Relaxed crystal structures

Pd3Hg4Pb3 (Im-3m), relaxed in r2SCAN+rVV10:
{"group": "Im-3m", "cell": {"a": 9.643}, "sites": [["Pd", "12e", 0.343, 0, 0], ["Pb", "12d", 0.25, 0, 0.5], ["Hg", "16f", 0.1621, 0.1621, 0.1621]]}

PdTl2Pb (I4/mcm), relaxed in r2SCAN+rVV10:
{"group": "I4/mcm", "cell": {"a": 6.709, "c": 17.676}, "sites": [["Pd", "8f", 0, 0, 0.0831], ["Pb", "8h", 0.1639, 0.6639, 0], ["Tl", "16l", 0.3244, 0.8244, 0.1698]]}

PdTlPb (P4/mbm), no spin, relaxed in r2SCAN+rVV10:
{"group": "P4/mbm", "cell": {"a": 6.782, "c": 5.863}, "sites": [["Pd", "4e", 0, 0, 0.2522], ["Pb", "4g", 0.1637, 0.6637, 0], ["Tl", "4h", 0.3373, 0.8373, 0.5]]}

RhHgPb (P4/mbm), no spin, relaxed in r2SCAN+rVV10:
{"group": "P4/mbm", "cell": {"a": 6.558, "c": 5.905}, "sites": [["Rh", "4e", 0, 0, 0.2439], ["Pb", "4g", 0.1645, 0.6645, 0], ["Hg", "4h", 0.2696, 0.7696, 0.5]]}

RhHgPb (P4/mbm), relaxed in r2SCAN+rVV10:
{"group": "P4/mbm", "cell": {"a": 6.558, "c": 5.906}, "sites": [["Rh", "4e", 0, 0, 0.2439], ["Pb", "4g", 0.1645, 0.6645, 0], ["Hg", "4h", 0.2695, 0.7695, 0.5]]}

Rh4Pd2Hg7Pb5 (Cm), relaxed in r2SCAN+rVV10:
{"group": "Cm", "cell": {"a": 9.263, "b": 9.315, "c": 8.81, "beta": 90.41}, "sites": [["Rh", "4b", 0, 0.2459, 0], ["Rh", "4b", 0.0025, 0.2508, 0.3237], ["Pd", "4b", 0.0025, 0.2486, 0.6658], ["Hg", "2a", 0.5272, 0, 0.498], ["Hg", "2a", 0.5602, 0, 0.8325], ["Hg", "2a", 0.9884, 0, 0.4906], ["Hg", "4b", 0.2492, 0.1737, 0.8311], ["Hg", "4b", 0.2533, 0.2274, 0.4972], ["Pb", "2a", 0.0899, 0, 0.1581], ["Pb", "2a", 0.4193, 0, 0.1591], ["Pb", "2a", 0.9082, 0, 0.8294], ["Pb", "4b", 0.251, 0.3338, 0.1598]]}

Ni2Rh4Hg7Pb5 (Cm), relaxed in r2SCAN+rVV10:
{"group": "Cm", "cell": {"a": 9.174, "b": 9.223, "c": 8.724, "beta": 90.64}, "sites": [["Rh", "4b", 0, 0.2461, 0], ["Rh", "4b", 0.0036, 0.2498, 0.3316], ["Ni", "4b", 0.0036, 0.2503, 0.6673], ["Hg", "2a", 0.5228, 0, 0.508], ["Hg", "2a", 0.5447, 0, 0.83], ["Hg", "2a", 0.9996, 0, 0.5051], ["Hg", "4b", 0.2473, 0.1862, 0.829], ["Hg", "4b", 0.2554, 0.2364, 0.5094], ["Pb", "2a", 0.0912, 0, 0.1665], ["Pb", "2a", 0.4197, 0, 0.165], ["Pb", "2a", 0.9214, 0, 0.8283], ["Pb", "4b", 0.2514, 0.3346, 0.1655]]}

NiHg4 (Im-3m), no spin, relaxed in r2SCAN+rVV10:
{"group": "Im-3m", "cell": {"a": 6.027}, "sites": [["Ni", "2a", 0, 0, 0], ["Hg", "8c", 0.25, 0.25, 0.25]]}

PdHg4 (Im-3m), no spin, relaxed in r2SCAN+rVV10:
{"group": "Im-3m", "cell": {"a": 6.23}, "sites": [["Pd", "2a", 0, 0, 0], ["Hg", "8c", 0.25, 0.25, 0.25]]}

Rh4Pt2Hg7Pb5 (Cm), relaxed in r2SCAN+rVV10:
{"group": "Cm", "cell": {"a": 9.283, "b": 9.342, "c": 8.781, "beta": 90.43}, "sites": [["Rh", "4b", 0, 0.2476, 0], ["Rh", "4b", 0.0029, 0.2505, 0.3253], ["Pt", "4b", 0.0024, 0.2473, 0.6676], ["Hg", "2a", 0.5236, 0, 0.4987], ["Hg", "2a", 0.5568, 0, 0.8337], ["Hg", "2a", 0.9961, 0, 0.4903], ["Hg", "4b", 0.2488, 0.1736, 0.8333], ["Hg", "4b", 0.2536, 0.2328, 0.4975], ["Pb", "2a", 0.0899, 0, 0.1552], ["Pb", "2a", 0.4172, 0, 0.1613], ["Pb", "2a", 0.8997, 0, 0.828], ["Pb", "4b", 0.2509, 0.3351, 0.1606]]}
